Relaxed surfaces of ZnBe4Te5 (R3m)

Miller indices refer to the conventional cell with roughly a = 4.0 Å, c = 49.7 Å. A slab's termination, or an adsorbate's site, needn't be the most stable one. Unless it was free, the lattice is the bulk crystal's, which may come from another functional.

A (11-20) slab (24 Be, 30 Te and 6 Zn atoms), relaxed in r2SCAN+rVV10:
60
Lattice="7.0133 0 0 2.3378 16.5723 0 0 0 24.3828" pbc="T T F"
Te 4.732 15.486 6.6
Te 7.02 2.665 7.018
Te 7.027 12.303 7.041
Te 4.672 5.853 7.075
Te 2.346 9.085 7.071
Zn 0.303 0.138 7.418
Be 4.927 13.308 7.567
Be 4.916 3.572 7.675
Be 2.593 6.818 7.71
Be 7.276 10.043 7.7
Zn 5.709 16.435 8.843
Be 1.083 3.332 9.115
Be 5.767 6.582 9.148
Be 3.448 9.845 9.128
Be 8.124 13.07 9.101
Te 8.117 15.504 9.07
Te 3.406 2.499 9.17
Te 1.085 5.779 9.223
Te 5.771 9.026 9.229
Te 3.456 12.299 9.17
Te 4.631 15.52 11.065
Te 6.935 2.544 11.164
Be 4.593 3.311 11.206
Te 4.602 5.774 11.173
Be 2.274 6.592 11.224
Te 2.291 9.05 11.173
Be 6.97 9.857 11.223
Te 6.977 12.308 11.172
Be 4.63 13.09 11.195
Zn 9.249 16.496 11.2
Te 3.428 2.544 13.219
Be 1.086 3.311 13.177
Te 1.095 5.774 13.21
Be 5.78 6.592 13.159
Te 5.797 9.05 13.21
Be 3.463 9.857 13.16
Te 3.47 12.308 13.211
Be 8.137 13.09 13.187
Zn 5.743 16.496 13.183
Te 8.137 15.52 13.317
Te 6.913 2.499 15.213
Te 4.591 5.779 15.159
Be 2.261 6.582 15.235
Te 2.265 9.026 15.154
Te 6.962 12.299 15.212
Be 4.59 3.332 15.268
Be 6.955 9.845 15.255
Be 4.617 13.07 15.282
Te 4.61 15.504 15.313
Zn 9.215 16.435 15.539
Be 1.41 3.572 16.707
Be 6.1 6.818 16.673
Be 3.769 10.043 16.682
Be 8.434 13.308 16.816
Zn 3.809 0.138 16.964
Te 1.166 5.853 17.308
Te 5.853 9.085 17.312
Te 3.52 12.303 17.342
Te 3.513 2.665 17.365
Te 8.239 15.486 17.783

A (0 1 -1 20) slab (24 Be, 30 Te and 6 Zn atoms), relaxed in r2SCAN+rVV10 with the first 20 atoms held:
60
Lattice="4.0491 0 0 0 28.6557 0 0 0 24.6766" pbc="T T F"
Be 2.025 8.576 11.231
Te 0 12.843 11.186
Te 0 1.481 11.328
Be 2.025 2.893 11.299
Te 0 7.166 11.263
Zn 2.025 14.4 11.362
Be 2.025 20.178 11.428
Te 0 24.452 11.394
Be 2.025 25.865 11.365
Te 0 18.77 11.463
Te 2.025 9.982 13.214
Be 0 0.033 13.327
Te 2.025 4.305 13.291
Be 0 5.715 13.259
Zn 0 11.539 13.39
Te 2.025 21.591 13.422
Be 0 23.004 13.393
Te 2.025 27.276 13.356
Te 2.025 15.909 13.491
Be 0 17.317 13.456
Te 0 18.686 6.778
Te 0 12.808 7.14
Te 0 1.362 7.229
Te 0 7.049 7.168
Te 0 24.334 7.286
Zn 2.025 19.936 7.619
Be 2.025 13.937 7.738
Be 2.025 2.476 7.824
Be 2.025 8.168 7.757
Be 2.025 25.452 7.88
Zn 0 17.465 9.107
Be 0 5.738 9.243
Te 2.025 10.027 9.24
Be 0 11.436 9.163
Te 2.025 15.832 9.155
Be 0 0.056 9.309
Te 2.025 4.333 9.312
Be 0 23.059 9.381
Te 2.025 27.302 9.374
Te 2.025 21.669 9.493
Te 0 1.466 15.265
Te 0 7.042 15.316
Be 2.025 2.858 15.366
Te 0 18.8 15.422
Te 0 24.482 15.362
Be 2.025 25.89 15.406
Zn 2.025 8.658 15.468
Te 0 13.114 15.493
Be 2.025 14.518 15.532
Be 2.025 20.211 15.468
Be 0 28.333 16.83
Be 0 22.666 16.895
Zn 0 5.133 16.99
Be 0 11.244 16.959
Be 0 16.982 16.955
Te 2.025 21.561 17.515
Te 2.025 27.237 17.458
Te 2.025 3.78 17.643
Te 2.025 10.163 17.611
Te 2.025 15.878 17.575

A (11-23) slab (24 Be, 30 Te and 6 Zn atoms), relaxed in r2SCAN+rVV10 with the first 23 atoms held:
60
Lattice="7.0133 0 0 -1.1689 16.6955 0 0 0 26.0013" pbc="T T F"
Zn 5.844 16.204 10.833
Te 0 2.099 11.149
Be 4.676 2.879 11.245
Te 4.676 5.305 11.541
Be 2.338 6.092 11.637
Te 2.338 8.515 11.933
Be 0 9.302 12.029
Te 0 11.726 12.325
Be 4.676 12.509 12.421
Te 4.676 14.922 12.716
Zn 2.338 15.958 12.842
Te 3.507 1.853 13.159
Be 1.169 2.634 13.254
Te 1.169 5.059 13.55
Be 5.844 5.847 13.647
Te 5.844 8.269 13.943
Be 3.507 9.057 14.039
Te 3.507 11.48 14.335
Be 1.169 12.263 14.431
Te 1.169 14.676 14.725
Zn 5.844 15.713 14.852
Te 0 1.608 15.168
Be 4.676 2.388 15.264
Te 0.06 2.564 7.088
Te 4.743 5.896 7.478
Be 5.126 3.558 7.766
Te 2.406 9.068 7.871
Be 2.66 6.73 8.216
Te 0.089 12.257 8.256
Te 4.971 15.483 8.368
Be 0.331 9.935 8.603
Be 5.023 13.196 8.936
Te 3.502 2.368 9.144
Be 1.097 3.075 9.11
Zn 2.817 16.54 9.105
Te 1.156 5.512 9.595
Be 5.848 6.324 9.594
Te 5.825 8.74 9.984
Be 3.503 9.554 9.995
Te 3.508 11.983 10.35
Be 1.176 12.779 10.378
Te 1.217 15.204 10.635
Te 4.642 4.806 15.531
Be 2.302 5.584 15.661
Te 2.307 8.018 15.91
Be -0.023 8.809 16.065
Te 0.006 11.278 16.362
Be 4.635 12.003 16.439
Te 4.501 14.459 16.736
Be 1.487 2.463 16.812
Zn 2.077 15.587 17.016
Be 6.156 5.638 17.148
Te 3.561 1.441 17.31
Be 3.839 8.804 17.526
Te 1.226 4.643 17.672
Te 5.92 7.817 18.044
Be 1.56 12.031 18.034
Te 3.633 10.983 18.443
Zn -0.764 14.389 18.43
Te 1.485 14.103 19.279
